Relaxed structures from a DFT study of a Si dangling bond (backed by three C) near the interface of nitrided SiO2 on the polar faces of 4H-SiC

They can include metastable forms and reference structures, such as a clean host or a free molecule. Learned potentials proposed many of the starting structures, and made any amorphous part.

A reaction's end (C83H3N13O62Si122, charge +1, net moment 1 μB), relaxed in r2SCAN:
283
Lattice="11.0972 0 0 -0.4268 11.089 0 -0.4669 -0.38 26.8402" pbc="T T T"
C 7.988 0.696 0.547
C 2.029 2.052 0.715
C 3.29 7.282 0.694
C 0.212 7.942 0.686
C 10.132 2.933 0.797
C 6.345 6.509 0.755
N 5.009 1.371 0.926
C 1.219 5.051 0.864
N 8.379 8.78 0.889
N 5.41 9.56 0.868
N 2.454 10.244 0.943
N 10.547 10.965 0.899
N 7.098 3.601 0.974
N 4.197 4.278 0.974
N 9.254 5.818 1.009
Si 9.732 1.129 1.305
Si 6.684 1.896 1.35
Si 5.031 7.847 1.276
Si 1.998 8.545 1.329
Si 10.051 9.283 1.292
Si 7.107 10.002 1.251
Si 1.581 0.318 1.358
Si 3.761 2.582 1.359
Si 0.767 3.325 1.423
Si 8.781 4.129 1.428
Si 5.846 4.771 1.434
Si 2.949 5.508 1.423
Si 8.053 7.07 1.401
Si 4.143 10.752 1.359
Si -0.153 6.243 1.463
C 9.689 1.127 3.214
C 6.714 1.85 3.244
C 4.999 7.767 3.199
C 1.998 8.491 3.23
C 10.131 9.233 3.211
C 7.134 10.022 3.187
C 1.583 0.372 3.252
C 3.718 2.585 3.26
C 0.751 3.327 3.293
C 8.836 4.081 3.3
C 5.861 4.821 3.304
C 2.888 5.557 3.295
C -0.114 6.281 3.318
C 7.985 7.051 3.279
C 4.147 10.727 3.251
Si 8.843 10.48 3.841
Si 6.281 0.134 3.874
Si 3.292 0.863 3.888
Si 0.305 1.598 3.881
Si 8.412 2.346 3.885
Si 5.431 3.083 3.896
Si 2.459 3.823 3.909
Si 10.553 4.554 3.917
Si 7.562 5.322 3.917
Si 4.588 6.057 3.901
Si 1.597 6.78 3.902
Si 9.696 7.532 3.9
Si 6.704 8.291 3.855
Si 3.716 9 3.859
Si 0.728 9.732 3.869
C 6.282 0.131 5.782
C 3.296 0.867 5.788
C 0.306 1.601 5.779
C 8.418 2.343 5.783
C 5.438 3.087 5.791
C 2.454 3.829 5.799
C 10.555 4.562 5.801
C 7.564 5.317 5.803
C 4.587 6.057 5.795
C 1.596 6.785 5.797
C 9.695 7.53 5.792
C 6.701 8.276 5.771
C 3.718 8.998 5.774
C 0.734 9.73 5.774
C 8.842 10.473 5.754
Si 1.588 0.365 6.393
Si 9.696 1.103 6.387
Si 6.713 1.853 6.41
Si 3.733 2.594 6.407
Si 0.742 3.329 6.403
Si 8.84 4.074 6.395
Si 5.858 4.817 6.414
Si 2.883 5.558 6.41
Si -0.118 6.298 6.399
Si 7.986 7.043 6.407
Si 5 7.779 6.41
Si 2.015 8.507 6.415
Si 10.125 9.252 6.401
Si 7.135 9.993 6.397
Si 4.147 10.723 6.406
C 1.592 0.361 8.28
C 9.696 1.098 8.275
C 6.713 1.856 8.309
C 3.739 2.599 8.293
C 0.744 3.332 8.292
C 8.835 4.077 8.274
C 5.855 4.816 8.312
C 2.887 5.559 8.298
C -0.12 6.303 8.282
C 7.99 7.038 8.314
C 5 7.774 8.313
C 2.014 8.507 8.324
C 10.128 9.256 8.304
C 7.133 9.99 8.302
C 4.147 10.723 8.313
Si -0.108 -0.109 8.928
Si 7.994 0.624 8.93
Si 5.003 1.363 8.936
Si 2.041 2.075 8.886
Si 10.103 2.83 8.862
Si 7.138 3.587 8.929
Si 4.15 4.322 8.945
Si 1.174 5.09 8.887
Si 9.286 5.789 8.903
Si 6.275 6.541 8.931
Si 0.3 8.017 8.943
Si 8.422 8.772 8.922
Si 5.426 9.493 8.94
Si 3.296 7.276 8.954
Si 2.436 10.232 8.95
C 10.095 2.827 10.718
C -0.102 -0.1 10.84
C 7.994 0.624 10.841
C 4.997 1.365 10.838
C 2.05 2.068 10.754
C 7.146 3.592 10.833
C 1.177 5.105 10.757
C 9.304 5.772 10.812
C 6.292 6.544 10.848
C 8.426 8.773 10.834
C 4.154 4.328 10.863
C 3.292 7.271 10.879
C 0.287 8.014 10.861
C 5.42 9.486 10.855
C 2.429 10.228 10.869
Si 0.739 3.333 11.158
Si 8.048 7.019 11.327
Si 9.718 1.138 11.438
Si 6.702 1.868 11.443
Si 8.874 4.045 11.435
Si 1.595 0.395 11.503
Si 3.708 2.599 11.467
Si 5.869 4.811 11.48
Si 2.853 5.539 11.497
Si -0.105 6.274 11.484
Si 4.994 7.764 11.492
Si 1.989 8.498 11.49
Si 10.131 9.282 11.47
Si 7.122 9.99 11.453
Si 4.14 10.731 11.466
C 0.735 3.336 12.885
H 6.951 7.18 12.931
C 9.733 1.172 13.341
C 6.684 1.891 13.316
C 7.996 6.989 13.271
C 3.685 2.614 13.381
C 8.91 4.03 13.363
C 5.898 4.832 13.406
C 2.818 5.512 13.441
C -0.158 6.262 13.45
C 1.957 8.49 13.379
C 10.101 9.319 13.385
C 7.115 10.032 13.364
C 4.134 10.72 13.362
C 1.589 0.419 13.501
C 4.97 7.741 13.472
Si 0.363 1.845 13.911
Si 8.41 2.345 13.937
Si 2.212 3.74 13.904
Si -0.373 4.38 13.919
Si 6.241 0.189 13.962
Si 3.328 0.895 14.021
Si 5.412 3.125 14.007
Si 7.66 5.254 13.952
Si 9.678 7.614 13.972
Si 3.655 9.007 13.951
Si 8.817 10.574 13.964
Si 4.54 5.958 14.091
Si 1.554 6.742 14.099
Si 6.627 8.406 14.136
Si 0.711 9.752 14.082
C 0.736 3.303 15.21
O 7.942 5.453 15.549
O 3.635 0.97 15.644
O 8.388 2.189 15.576
O 3.461 8.967 15.572
O 8.553 10.741 15.596
N 6.298 0.41 15.704
O 4.544 5.676 15.723
N 9.452 7.793 15.67
N 5.375 3.103 15.766
N 0.708 9.431 15.824
N 1.622 6.807 15.871
Si 7.921 0.758 16.219
Si 5.05 1.466 16.318
H 0.72 3.275 16.299
Si 2.11 8.451 16.316
Si 8.975 6.323 16.449
O 10.352 5.455 16.683
Si 10.444 8.791 16.712
Si 5.009 4.489 16.762
Si 0.602 6.262 17.19
O 6.129 5.168 17.726
O -0.003 7.687 17.717
O 7.905 0.867 17.793
O 3.911 3.926 17.849
O 8.215 6.773 17.765
O 2.565 8.432 17.838
O 9.73 9.697 17.84
O 4.901 1.515 17.929
Si 6.869 6.346 18.55
O 1.149 5.663 18.609
O 5.951 7.673 18.699
O 0.283 0.641 18.824
Si 3.99 2.587 18.78
O 2.507 1.989 18.981
Si 10.002 10.474 19.234
Si 7.611 0.385 19.304
O 6.022 10.335 19.336
Si 2.458 8.856 19.384
O 2.078 10.425 19.398
Si 1.714 0.74 19.587
O 8.999 -0.232 19.809
Si 5.53 8.831 19.759
O 7.434 5.805 19.951
Si 0.676 6.369 20.041
O 3.94 8.763 20.004
O 10.136 6.208 20.119
O 1.416 7.833 20.1
O 7.398 1.738 20.151
O 4.628 2.808 20.234
O -0.382 9.803 20.563
Si 8.804 5.514 20.769
O 8.925 3.887 20.877
O 1.394 0.866 21.182
O 6.223 8.435 21.155
Si 7.915 2.706 21.36
O 1.193 5.641 21.395
Si 5.127 2.612 21.759
Si 0.2 10.664 21.839
O 6.546 3.383 21.924
O 5.437 1.067 22.159
O 8.575 6.14 22.229
O 7.581 10.42 22.162
O 8.651 1.826 22.505
Si 6.597 9.197 22.517
O 10.514 0.02 22.785
O 3.978 3.114 22.76
O 1.263 9.897 22.793
Si 8.961 0.315 23.008
Si 1.294 5.773 23.002
O 5.298 9.8 23.257
O 2.35 6.913 23.441
Si 5.273 0.231 23.538
Si 7.728 6.607 23.503
O 7.334 8.16 23.465
O 1.827 4.365 23.557
O 6.396 5.699 23.667
O -0.1 6.124 23.73
O 3.711 0.223 23.868
Si 3.182 3.656 24.046
Si 2.033 10.349 24.156
O 8.612 -0.003 24.574
O 4.591 7.312 24.7
O 6.132 0.862 24.782
O 4.198 4.674 24.787
Si 5.296 5.855 24.83
O 8.635 6.527 24.818
Si 2.993 7.517 24.788
O 2.571 9.051 24.93
O 1.5 0.12 25.125
O 2.649 2.525 25.075
Si 10.127 6.044 25.093
O -0.055 2.149 25.206
O 8.268 2.359 25.348
Si 7.596 0.859 25.512
O 9.984 4.461 25.46
Si 1.422 1.643 25.677
Si 9.734 2.903 25.816
O 2.526 6.695 26.119
O -0.283 7.137 26.118
O 6.135 5.854 26.207
H 0.796 4.678 26.614

A reaction's end (C83H3N13O62Si122, charge +1, net moment 1 μB), relaxed in HSE06:
283
Lattice="11.0972 0 0 -0.4268 11.089 0 -0.4669 -0.38 26.8402" pbc="T T T"
C 7.991 0.699 0.558
C 2.033 2.059 0.728
C 3.289 7.289 0.7
C 0.206 7.942 0.689
C 10.132 2.938 0.817
C 6.339 6.515 0.761
N 5.009 1.375 0.948
C 1.217 5.057 0.883
N 8.376 8.785 0.91
N 5.408 9.565 0.891
N 10.546 10.968 0.919
N 7.097 3.606 0.995
N 4.196 4.282 0.997
N 9.249 5.821 1.032
N 2.453 10.248 0.964
Si 9.732 1.132 1.319
Si 5.028 7.853 1.295
Si 1.993 8.549 1.341
Si 10.048 9.286 1.306
Si 7.106 10.007 1.267
Si 1.58 0.323 1.369
Si 6.685 1.899 1.363
Si 3.762 2.587 1.376
Si 0.768 3.329 1.436
Si 8.778 4.133 1.445
Si 5.844 4.776 1.449
Si 2.948 5.515 1.437
Si 8.048 7.075 1.415
Si 4.142 10.757 1.378
Si -0.159 6.247 1.478
C 9.686 1.131 3.226
C 4.994 7.772 3.211
C 1.993 8.495 3.241
C 10.128 9.236 3.222
C 7.13 10.028 3.199
C 1.58 0.377 3.262
C 6.713 1.854 3.256
C 3.715 2.589 3.274
C 0.748 3.332 3.306
C 8.833 4.086 3.314
C 5.858 4.827 3.317
C 2.884 5.563 3.308
C -0.119 6.286 3.332
C 7.979 7.056 3.292
C 4.143 10.732 3.266
Si 6.278 0.139 3.886
Si 3.288 0.868 3.899
Si 0.301 1.603 3.89
Si 8.408 2.351 3.896
Si 5.428 3.088 3.904
Si 2.455 3.828 3.919
Si 10.549 4.559 3.928
Si 7.558 5.328 3.928
Si 4.584 6.062 3.912
Si 1.591 6.786 3.914
Si 9.69 7.537 3.911
Si 6.699 8.298 3.866
Si 3.71 9.005 3.87
Si 0.722 9.738 3.879
Si 8.839 10.486 3.851
C 6.278 0.136 5.788
C 3.292 0.871 5.794
C 0.302 1.604 5.784
C 8.414 2.348 5.79
C 5.435 3.091 5.795
C 2.45 3.832 5.803
C 10.551 4.566 5.808
C 7.559 5.323 5.81
C 4.583 6.061 5.8
C 1.59 6.789 5.805
C 9.689 7.535 5.799
C 6.696 8.281 5.776
C 3.712 9.001 5.779
C 0.729 9.733 5.778
C 8.838 10.477 5.759
Si 1.584 0.367 6.398
Si 9.693 1.105 6.393
Si 6.71 1.856 6.417
Si 3.731 2.597 6.411
Si 0.74 3.331 6.408
Si 8.837 4.08 6.406
Si 5.855 4.82 6.422
Si 2.88 5.56 6.415
Si -0.125 6.3 6.41
Si 7.981 7.047 6.419
Si 4.997 7.781 6.419
Si 2.011 8.51 6.423
Si 10.12 9.255 6.411
Si 7.132 9.995 6.406
Si 4.144 10.725 6.413
C 1.584 0.364 8.28
C 9.69 1.103 8.273
C 6.706 1.863 8.307
C 3.734 2.604 8.291
C 0.737 3.337 8.291
C 8.827 4.09 8.28
C 5.848 4.822 8.311
C 2.879 5.563 8.295
C -0.134 6.31 8.288
C 7.981 7.045 8.312
C 4.992 7.778 8.311
C 2.005 8.511 8.322
C 10.119 9.26 8.306
C 7.127 9.995 8.301
C 4.139 10.727 8.311
Si -0.114 -0.108 8.937
Si 7.989 0.626 8.935
Si 5 1.363 8.941
Si 2.039 2.075 8.888
Si 10.095 2.834 8.865
Si 7.134 3.591 8.937
Si 1.168 5.095 8.89
Si 9.271 5.803 8.935
Si 6.275 6.544 8.946
Si 8.415 8.77 8.941
Si 5.423 9.492 8.948
Si 4.148 4.325 8.951
Si 3.291 7.277 8.959
Si 0.294 8.019 8.954
Si 2.433 10.233 8.957
C 2.046 2.067 10.746
C 10.082 2.837 10.711
C 1.165 5.112 10.748
C -0.109 -0.095 10.838
C 7.986 0.635 10.828
C 4.991 1.368 10.832
C 7.138 3.6 10.828
C 9.271 5.803 10.833
C 6.274 6.547 10.838
C 8.413 8.783 10.831
C 5.412 9.485 10.845
C 4.146 4.331 10.855
C 3.279 7.272 10.861
C 0.277 8.019 10.858
C 2.421 10.231 10.864
Si 0.727 3.341 11.142
Si 9.705 1.149 11.44
Si 6.696 1.879 11.444
Si 8.863 4.069 11.442
Si 7.987 7.053 11.439
Si 1.585 0.399 11.511
Si 3.701 2.606 11.468
Si 5.862 4.827 11.485
Si 2.84 5.545 11.497
Si -0.125 6.28 11.495
Si 4.982 7.755 11.499
Si 1.979 8.499 11.491
Si 10.114 9.286 11.481
Si 7.115 10.005 11.458
Si 4.135 10.731 11.467
C 0.734 3.329 12.864
C 9.726 1.173 13.332
C 6.682 1.888 13.307
C 7.998 7.063 13.298
C 7.106 10.012 13.338
C 4.135 10.714 13.35
C 3.687 2.616 13.368
C 8.904 4.051 13.353
C 5.907 4.835 13.392
C 2.823 5.504 13.426
C -0.129 6.253 13.441
C 4.967 7.723 13.414
C 1.965 8.485 13.368
C 10.11 9.316 13.383
C 1.59 0.419 13.488
Si 6.252 0.167 13.949
Si 0.355 1.844 13.893
Si 8.404 2.361 13.927
Si 2.207 3.739 13.887
Si -0.374 4.385 13.9
Si 7.666 5.337 13.926
Si 3.679 8.985 13.931
Si 8.798 10.558 13.947
Si 3.333 0.893 14.008
Si 5.42 3.133 13.997
Si 9.675 7.588 13.961
Si 6.697 8.268 13.971
Si 4.55 5.963 14.061
Si 1.563 6.736 14.09
Si 0.715 9.745 14.072
C 0.732 3.301 15.18
H 6.71 8.265 15.45
O 7.965 5.46 15.531
O 3.479 8.945 15.548
O 3.639 0.977 15.625
O 8.387 2.194 15.561
O 8.544 10.746 15.575
N 6.297 0.42 15.684
O 4.546 5.673 15.693
N 9.503 7.785 15.667
N 5.372 3.11 15.751
N 0.734 9.43 15.808
N 1.632 6.801 15.86
Si 7.918 0.761 16.195
Si 5.054 1.474 16.295
H 0.716 3.272 16.267
Si 2.127 8.443 16.293
Si 8.994 6.327 16.433
Si 5.015 4.5 16.742
O 10.367 5.452 16.684
Si -0.62 8.784 16.698
Si 0.612 6.262 17.181
O 6.13 5.185 17.703
O 8.227 6.774 17.748
O 0.03 7.689 17.714
O 7.907 0.873 17.769
O 3.928 3.933 17.841
O 2.581 8.44 17.816
O 9.784 9.707 17.823
O 4.902 1.523 17.905
Si 6.883 6.352 18.528
O 1.156 5.662 18.604
O 5.968 7.675 18.698
O 0.281 0.665 18.831
Si 3.997 2.589 18.761
O 2.515 1.99 18.958
Si 10.017 10.482 19.22
Si 7.62 0.379 19.273
O 6.027 10.338 19.311
Si 2.464 8.861 19.357
O 2.069 10.426 19.377
Si 1.722 0.747 19.572
Si 5.535 8.84 19.74
O 8.999 -0.256 19.771
O 7.449 5.805 19.928
Si 0.684 6.377 20.028
O 3.945 8.775 19.978
O 7.414 1.722 20.138
O 10.147 6.205 20.121
O 1.427 7.839 20.08
O 4.62 2.789 20.226
O -0.375 9.831 20.564
Si 8.811 5.506 20.751
O 8.928 3.879 20.853
O 6.214 8.464 21.146
O 1.421 0.878 21.17
Si 7.918 2.701 21.336
O 1.196 5.668 21.395
Si 5.13 2.611 21.746
Si 0.212 10.693 21.832
O 6.548 3.381 21.89
O 5.442 1.075 22.173
O 8.573 6.109 22.221
O 7.619 10.415 22.161
O 8.641 1.834 22.5
Si 6.618 9.206 22.504
O 10.531 0.066 22.776
O 3.996 3.12 22.759
O 1.263 9.929 22.801
Si 8.974 0.331 23.002
Si 1.299 5.778 22.999
O 5.338 9.816 23.269
O 7.349 8.149 23.434
Si 5.291 0.237 23.548
O 1.843 4.367 23.532
Si 7.736 6.599 23.489
O 2.346 6.915 23.459
O 6.403 5.703 23.686
O -0.086 6.112 23.752
O 3.733 0.213 23.887
Si 3.192 3.664 24.036
Si 2.038 10.362 24.161
O 8.623 0.017 24.569
O 4.586 7.318 24.702
O 6.144 0.869 24.795
O 4.198 4.685 24.784
Si 5.295 5.865 24.836
O 8.645 6.533 24.806
Si 2.991 7.525 24.797
O 2.555 9.054 24.933
O 1.518 0.14 25.136
O 2.651 2.546 25.076
Si 10.129 6.048 25.103
O -0.045 2.169 25.231
O 8.279 2.365 25.369
Si 7.607 0.865 25.515
O 9.982 4.473 25.493
Si 1.433 1.66 25.685
Si 9.74 2.913 25.836
O 2.54 6.717 26.141
O -0.296 7.138 26.141
O 6.11 5.869 26.226
H 0.789 4.683 26.634

A reaction's end (C83H3N13O62Si122, charge +1, net moment 1 μB), relaxed in HSE06:
283
Lattice="11.0972 0 0 -0.4268 11.089 0 -0.4669 -0.38 26.8402" pbc="T T T"
C 7.991 0.701 0.561
C 2.033 2.061 0.73
C 3.289 7.291 0.703
C 0.206 7.945 0.692
C 10.132 2.939 0.819
C 6.339 6.517 0.763
N 5.009 1.377 0.948
C 1.216 5.059 0.884
N 8.375 8.787 0.91
N 5.407 9.567 0.891
N 10.546 10.97 0.92
N 7.097 3.608 0.995
N 4.196 4.284 0.997
N 9.25 5.823 1.031
N 2.452 10.249 0.964
Si 9.732 1.134 1.323
Si 5.028 7.854 1.297
Si 1.993 8.55 1.343
Si 10.048 9.287 1.309
Si 7.105 10.008 1.27
Si 1.58 0.324 1.373
Si 6.684 1.902 1.365
Si 3.762 2.589 1.379
Si 0.768 3.332 1.44
Si 8.778 4.135 1.448
Si 2.948 5.517 1.439
Si 8.048 7.077 1.416
Si 4.141 10.758 1.379
Si 5.844 4.778 1.45
Si -0.159 6.249 1.481
C 9.685 1.133 3.228
C 4.994 7.774 3.213
C 1.993 8.497 3.241
C 10.127 9.238 3.223
C 7.13 10.03 3.199
C 1.58 0.379 3.264
C 6.712 1.856 3.257
C 3.714 2.591 3.275
C 0.748 3.333 3.308
C 8.833 4.087 3.316
C 5.857 4.829 3.317
C 2.884 5.564 3.308
C -0.119 6.288 3.333
C 7.979 7.057 3.292
C 4.143 10.733 3.266
Si 6.277 0.141 3.884
Si 3.288 0.87 3.899
Si 0.301 1.604 3.892
Si 8.409 2.352 3.896
Si 5.428 3.089 3.904
Si 2.455 3.829 3.92
Si 10.549 4.56 3.929
Si 7.558 5.329 3.927
Si 4.584 6.064 3.911
Si 1.592 6.787 3.913
Si 9.69 7.538 3.91
Si 6.699 8.299 3.865
Si 3.71 9.006 3.868
Si 0.724 9.739 3.878
Si 8.84 10.487 3.85
C 6.276 0.139 5.787
C 3.291 0.874 5.795
C 0.301 1.607 5.786
C 8.413 2.35 5.791
C 5.433 3.092 5.795
C 2.449 3.834 5.805
C 10.55 4.569 5.81
C 7.558 5.325 5.811
C 4.581 6.064 5.8
C 1.59 6.791 5.805
C 9.688 7.538 5.8
C 6.695 8.284 5.776
C 3.711 9.005 5.778
C 0.729 9.737 5.778
C 8.837 10.48 5.76
Si 1.583 0.37 6.396
Si 9.692 1.11 6.39
Si 6.707 1.86 6.412
Si 3.728 2.6 6.409
Si 0.737 3.334 6.407
Si 8.834 4.082 6.4
Si 5.851 4.822 6.414
Si 2.877 5.563 6.412
Si -0.126 6.304 6.403
Si 7.979 7.051 6.41
Si 4.993 7.786 6.409
Si 2.009 8.514 6.418
Si 10.12 9.26 6.403
Si 7.129 10.001 6.398
Si 4.141 10.73 6.408
C 1.586 0.366 8.281
C 9.692 1.105 8.275
C 6.706 1.864 8.307
C 3.734 2.603 8.292
C 0.737 3.338 8.294
C 8.827 4.087 8.278
C 5.846 4.818 8.308
C 2.879 5.563 8.296
C -0.13 6.311 8.286
C 7.98 7.047 8.316
C 4.989 7.78 8.307
C 2.006 8.513 8.321
C 10.123 9.264 8.303
C 7.126 9.999 8.298
C 4.14 10.728 8.31
Si -0.113 -0.102 8.928
Si 7.988 0.634 8.924
Si 4.997 1.367 8.933
Si 2.036 2.079 8.883
Si 10.095 2.838 8.86
Si 7.13 3.592 8.927
Si 4.143 4.325 8.943
Si 1.166 5.096 8.883
Si 9.275 5.8 8.906
Si 6.259 6.543 8.914
Si 3.285 7.28 8.947
Si 0.295 8.025 8.941
Si 8.417 8.786 8.911
Si 5.419 9.498 8.934
Si 2.431 10.237 8.948
C 2.045 2.069 10.747
C 10.085 2.84 10.714
C 1.166 5.11 10.749
C -0.107 -0.096 10.838
C 7.991 0.64 10.824
C 4.993 1.366 10.832
C 7.137 3.598 10.828
C 9.267 5.807 10.821
C 6.251 6.54 10.824
C 8.418 8.8 10.819
C 5.415 9.485 10.841
C 4.147 4.329 10.857
C 3.277 7.271 10.859
C 0.282 8.022 10.856
C 2.425 10.231 10.864
Si 0.733 3.336 11.142
Si 7.948 7.08 11.271
Si 9.712 1.145 11.43
Si 6.698 1.871 11.435
Si 8.859 4.056 11.431
Si 7.115 10.014 11.433
Si 1.593 0.397 11.499
Si 3.704 2.598 11.458
Si 5.862 4.81 11.476
Si 2.847 5.541 11.488
Si -0.105 6.285 11.476
Si 4.976 7.759 11.477
Si 1.989 8.5 11.482
Si 10.13 9.285 11.472
Si 4.14 10.728 11.456
H 8.799 6.418 12.659
C 0.733 3.335 12.867
C 9.735 1.17 13.329
C 6.689 1.877 13.305
C 8.071 6.994 13.287
C 7.128 10.005 13.325
C 4.144 10.707 13.348
C 3.689 2.61 13.367
C 8.902 4.046 13.364
C 5.903 4.821 13.398
C 2.83 5.5 13.426
C -0.122 6.259 13.449
C 4.986 7.707 13.41
C 1.979 8.482 13.369
C 10.124 9.319 13.387
C 1.598 0.419 13.488
Si 6.256 0.158 13.947
Si 0.365 1.842 13.89
Si 8.411 2.343 13.924
Si 2.214 3.733 13.883
Si -0.366 4.38 13.91
Si 6.718 8.263 13.897
Si 3.692 8.983 13.93
Si 8.817 10.562 13.948
Si 3.341 0.887 14.003
Si 5.417 3.112 13.996
Si 7.636 5.261 13.982
Si 9.749 7.62 14.021
Si 4.55 5.947 14.065
Si 1.581 6.731 14.089
Si 0.738 9.75 14.071
C 0.74 3.298 15.184
O 3.496 8.925 15.547
O 3.648 0.966 15.622
O 8.392 2.186 15.56
O 7.946 5.472 15.564
O 8.548 10.739 15.573
N 6.304 0.408 15.684
O 4.552 5.665 15.697
N 9.488 7.807 15.698
N 5.38 3.101 15.752
N 0.746 9.423 15.809
N 1.633 6.794 15.862
Si 7.922 0.754 16.197
Si 5.059 1.462 16.296
H 0.727 3.266 16.271
Si 2.14 8.432 16.294
Si 8.984 6.341 16.462
Si 5.017 4.49 16.747
O 10.356 5.465 16.689
Si -0.604 8.8 16.719
Si 0.613 6.262 17.186
O 6.128 5.18 17.71
O 0.035 7.69 17.719
O 7.91 0.865 17.77
O 3.928 3.923 17.84
O 8.21 6.791 17.767
O 2.59 8.427 17.817
O 9.804 9.726 17.836
O 4.904 1.514 17.905
Si 6.866 6.351 18.545
O 1.15 5.657 18.607
O 5.941 7.668 18.71
Si 3.998 2.579 18.763
O 0.263 0.691 18.861
O 2.515 1.984 18.955
Si 10.014 10.495 19.242
Si 7.612 0.374 19.275
O 6.016 10.336 19.305
Si 2.455 8.86 19.357
O 2.043 10.421 19.352
Si 1.717 0.749 19.58
Si 5.521 8.843 19.749
O 8.985 -0.272 19.776
O 7.441 5.803 19.939
Si 0.677 6.373 20.034
O 3.931 8.789 19.989
O 7.411 1.719 20.135
O 10.14 6.2 20.117
O 1.417 7.837 20.076
O 4.619 2.78 20.226
O -0.376 9.839 20.578
O 8.922 3.874 20.849
Si 8.806 5.501 20.757
O 6.209 8.471 21.149
O 1.442 0.872 21.181
Si 7.913 2.698 21.337
O 1.19 5.668 21.399
Si 5.126 2.607 21.749
Si 0.218 10.697 21.847
O 6.543 3.38 21.887
O 5.442 1.072 22.177
O 8.575 6.102 22.226
O 7.626 10.41 22.166
O 8.635 1.832 22.499
Si 6.62 9.206 22.511
O 10.534 0.081 22.782
O 3.989 3.118 22.756
O 1.262 9.925 22.813
Si 8.974 0.332 23.01
Si 1.295 5.779 23.005
O 5.343 9.818 23.276
O 7.35 8.143 23.433
O 1.841 4.367 23.532
Si 7.737 6.593 23.496
O 2.342 6.918 23.46
Si 5.292 0.237 23.555
O 6.404 5.697 23.687
O -0.09 6.113 23.754
O 3.734 0.212 23.889
Si 3.189 3.662 24.037
Si 2.041 10.36 24.172
O 8.622 0.016 24.574
O 4.586 7.315 24.69
O 6.145 0.872 24.798
O 4.199 4.681 24.781
Si 5.294 5.862 24.836
O 8.644 6.532 24.811
Si 2.992 7.523 24.798
O 2.562 9.053 24.938
O 1.518 0.139 25.141
O 2.649 2.543 25.074
Si 10.129 6.048 25.109
O -0.045 2.168 25.232
O 8.28 2.365 25.369
Si 7.608 0.867 25.523
O 9.983 4.472 25.491
Si 1.432 1.66 25.691
Si 9.741 2.913 25.84
O 2.545 6.713 26.141
O -0.295 7.139 26.143
O 6.107 5.871 26.226
H 0.788 4.684 26.635
